Relaxed structures from a DFT study of the step H* + H* → H2(g) (at two bonded surface atoms (Si-H and Ge-H)) on H-covered Si(110)

They can include metastable forms, forms that only their symmetry keeps from distorting, and reference structures, such as a clean host or a free molecule. Many lattices were held, and may come from another functional. Learned potentials proposed many of the starting structures, and made any amorphous part.

A slab (1 Ge, 24 H and 59 Si atoms), relaxed in r2SCAN+rVV10 with the first 24 atoms held:
84
Lattice="11.5311 0 0 0 10.8716 0 0 0 20" pbc="T T F"
H 0 0.499 4.75
H 3.844 0.499 4.75
H 7.687 0.499 4.75
H 1.922 3.578 4.75
H 5.766 3.578 4.75
H 9.609 3.578 4.75
H 0 5.934 4.75
H 3.844 5.934 4.75
H 7.687 5.934 4.75
H 1.922 9.014 4.75
H 5.766 9.014 4.75
H 9.609 9.014 4.75
Si 0 1.359 5.967
Si 3.844 1.359 5.967
Si 7.687 1.359 5.967
Si 1.922 2.718 5.967
Si 5.766 2.718 5.967
Si 9.609 2.718 5.967
Si 0 6.795 5.967
Si 3.844 6.795 5.967
Si 7.687 6.795 5.967
Si 1.922 8.154 5.967
Si 5.766 8.154 5.967
Si 9.609 8.154 5.967
Si 0 -0.001 7.877
Si 3.843 -0.001 7.878
Si 7.687 -0.001 7.878
Si 1.922 4.077 7.879
Si 5.765 4.077 7.879
Si 9.609 4.077 7.877
Si 0 5.433 7.876
Si 3.843 5.434 7.878
Si 7.688 5.434 7.877
Si 1.922 9.514 7.878
Si 5.765 9.514 7.878
Si 9.609 9.515 7.877
Si 0 1.36 9.793
Si 3.844 1.358 9.796
Si 7.687 1.36 9.795
Si 1.922 2.717 9.797
Si 5.765 2.717 9.797
Si 9.609 2.717 9.794
Si 3.844 6.794 9.795
Si 7.689 6.796 9.791
Si 11.529 6.796 9.79
Si 1.92 8.151 9.792
Si 5.766 8.151 9.792
Si 9.609 8.156 9.793
Si 0.001 0 11.711
Si 7.686 0 11.713
Si 1.917 4.081 11.712
Si 5.768 4.081 11.713
Si 9.609 4.078 11.711
Si 3.843 5.435 11.714
Si 7.689 5.439 11.709
Si 11.528 5.439 11.708
Si 1.919 9.508 11.71
Si 5.767 9.509 11.711
Si 9.609 9.514 11.712
Si 3.843 10.857 11.704
Ge 3.841 1.373 13.646
Si 7.693 1.369 13.621
Si 11.524 1.368 13.62
Si 1.89 2.732 13.63
Si 5.794 2.731 13.63
Si 9.609 2.711 13.619
Si 3.843 6.804 13.622
Si 7.689 6.804 13.62
Si 11.529 6.804 13.619
Si 1.92 8.143 13.62
Si 5.766 8.144 13.621
Si 9.609 8.146 13.62
H 7.691 0.499 14.837
H 11.526 0.499 14.836
H 1.881 3.606 14.841
H 5.803 3.605 14.841
H 9.609 3.581 14.834
H 3.843 5.932 14.836
H 7.691 5.931 14.833
H 11.527 5.93 14.831
H 1.919 9.017 14.833
H 5.767 9.017 14.834
H 9.61 9.018 14.834
H 3.841 0.473 14.897

A slab (1 Ge, 24 H and 59 Si atoms), relaxed in rev-vdW-DF2 with the first 24 atoms held:
84
Lattice="11.5311 0 0 0 10.8716 0 0 0 20" pbc="T T F"
H 0 0.499 4.75
H 3.844 0.499 4.75
H 7.687 0.499 4.75
H 1.922 3.578 4.75
H 5.766 3.578 4.75
H 9.609 3.578 4.75
H 0 5.934 4.75
H 3.844 5.934 4.75
H 7.687 5.934 4.75
H 1.922 9.014 4.75
H 5.766 9.014 4.75
H 9.609 9.014 4.75
Si 0 1.359 5.967
Si 3.844 1.359 5.967
Si 7.687 1.359 5.967
Si 1.922 2.718 5.967
Si 5.766 2.718 5.967
Si 9.609 2.718 5.967
Si 0 6.795 5.967
Si 3.844 6.795 5.967
Si 7.687 6.795 5.967
Si 1.922 8.154 5.967
Si 5.766 8.154 5.967
Si 9.609 8.154 5.967
Si 0.001 0.002 7.891
Si 3.843 0.003 7.892
Si 7.687 0.002 7.891
Si 1.922 4.073 7.893
Si 5.765 4.074 7.892
Si 9.609 4.074 7.891
Si 0 5.437 7.89
Si 3.843 5.437 7.891
Si 7.688 5.436 7.89
Si 1.922 9.51 7.892
Si 5.765 9.511 7.891
Si 9.609 9.512 7.89
Si 0 1.358 9.82
Si 3.843 1.355 9.823
Si 7.687 1.357 9.82
Si 1.922 2.719 9.824
Si 5.765 2.718 9.821
Si 9.609 2.719 9.82
Si 3.844 6.791 9.82
Si 7.69 6.794 9.815
Si 11.529 6.795 9.816
Si 1.921 8.153 9.818
Si 5.766 8.153 9.816
Si 9.609 8.159 9.818
Si 7.685 0.003 11.749
Si 5.769 4.077 11.749
Si 9.609 4.075 11.748
Si 7.689 5.443 11.745
Si 11.528 5.444 11.746
Si 1.919 9.504 11.749
Si 5.767 9.504 11.747
Si 9.609 9.511 11.75
Si 3.843 10.861 11.744
Si 0 0.004 11.75
Si 1.917 4.078 11.751
Si 3.844 5.438 11.751
Ge 3.844 1.369 13.709
Si 7.694 1.363 13.676
Si 11.524 1.364 13.676
Si 1.889 2.737 13.687
Si 5.799 2.738 13.686
Si 9.609 2.716 13.673
Si 3.843 6.798 13.676
Si 7.688 6.798 13.673
Si 11.528 6.799 13.674
Si 1.92 8.146 13.676
Si 5.766 8.146 13.675
Si 9.608 8.151 13.675
H 7.693 0.474 14.894
H 11.525 0.475 14.894
H 1.876 3.633 14.899
H 5.812 3.634 14.898
H 9.608 3.605 14.89
H 3.844 5.906 14.892
H 7.691 5.905 14.888
H 11.525 5.906 14.888
H 1.919 9.039 14.891
H 5.768 9.039 14.889
H 9.608 9.042 14.891
H 3.844 0.449 14.962

A slab (1 Ge, 24 H and 59 Si atoms), relaxed in PBEsol with the first 24 atoms held:
84
Lattice="11.5311 0 0 0 10.8716 0 0 0 20" pbc="T T F"
H 0 0.499 4.75
H 3.844 0.499 4.75
H 7.687 0.499 4.75
H 1.922 3.578 4.75
H 5.766 3.578 4.75
H 9.609 3.578 4.75
H 0 5.934 4.75
H 3.844 5.934 4.75
H 7.687 5.934 4.75
H 1.922 9.014 4.75
H 5.766 9.014 4.75
H 9.609 9.014 4.75
Si 0 1.359 5.967
Si 3.844 1.359 5.967
Si 7.687 1.359 5.967
Si 1.922 2.718 5.967
Si 5.766 2.718 5.967
Si 9.609 2.718 5.967
Si 0 6.795 5.967
Si 3.844 6.795 5.967
Si 7.687 6.795 5.967
Si 1.922 8.154 5.967
Si 5.766 8.154 5.967
Si 9.609 8.154 5.967
Si 0.001 -0.001 7.878
Si 3.843 0 7.879
Si 7.687 0 7.879
Si 1.922 4.076 7.88
Si 5.765 4.077 7.88
Si 9.609 4.076 7.878
Si 0 5.434 7.877
Si 3.843 5.435 7.879
Si 7.688 5.434 7.878
Si 1.922 9.513 7.879
Si 5.765 9.514 7.879
Si 9.609 9.515 7.878
Si 0 1.36 9.795
Si 3.844 1.358 9.799
Si 7.687 1.359 9.796
Si 1.922 2.717 9.799
Si 5.765 2.717 9.799
Si 9.609 2.717 9.796
Si 3.844 6.794 9.796
Si 7.689 6.797 9.793
Si 11.529 6.796 9.792
Si 1.921 8.151 9.794
Si 5.766 8.152 9.794
Si 9.609 8.156 9.795
Si 0.001 0.001 11.714
Si 7.687 0.001 11.714
Si 1.918 4.08 11.715
Si 5.768 4.081 11.715
Si 9.609 4.078 11.713
Si 3.843 5.436 11.716
Si 7.69 5.44 11.711
Si 11.529 5.44 11.71
Si 1.92 9.508 11.713
Si 5.767 9.509 11.713
Si 9.61 9.514 11.714
Si 3.843 10.86 11.709
Si 7.694 1.368 13.624
Si 11.525 1.368 13.624
Si 1.892 2.731 13.633
Si 5.795 2.731 13.633
Si 9.61 2.711 13.622
Si 3.843 6.804 13.624
Si 7.689 6.804 13.622
Si 11.53 6.803 13.622
Si 1.92 8.144 13.623
Si 5.766 8.143 13.623
Si 9.609 8.146 13.623
Ge 3.844 1.373 13.654
H 7.692 0.49 14.85
H 11.526 0.488 14.849
H 9.61 3.591 14.847
H 3.843 5.923 14.848
H 7.69 5.921 14.845
H 11.528 5.92 14.844
H 1.919 9.026 14.846
H 5.767 9.026 14.846
H 9.609 9.027 14.848
H 3.844 0.467 14.909
H 1.88 3.616 14.854
H 5.807 3.616 14.854
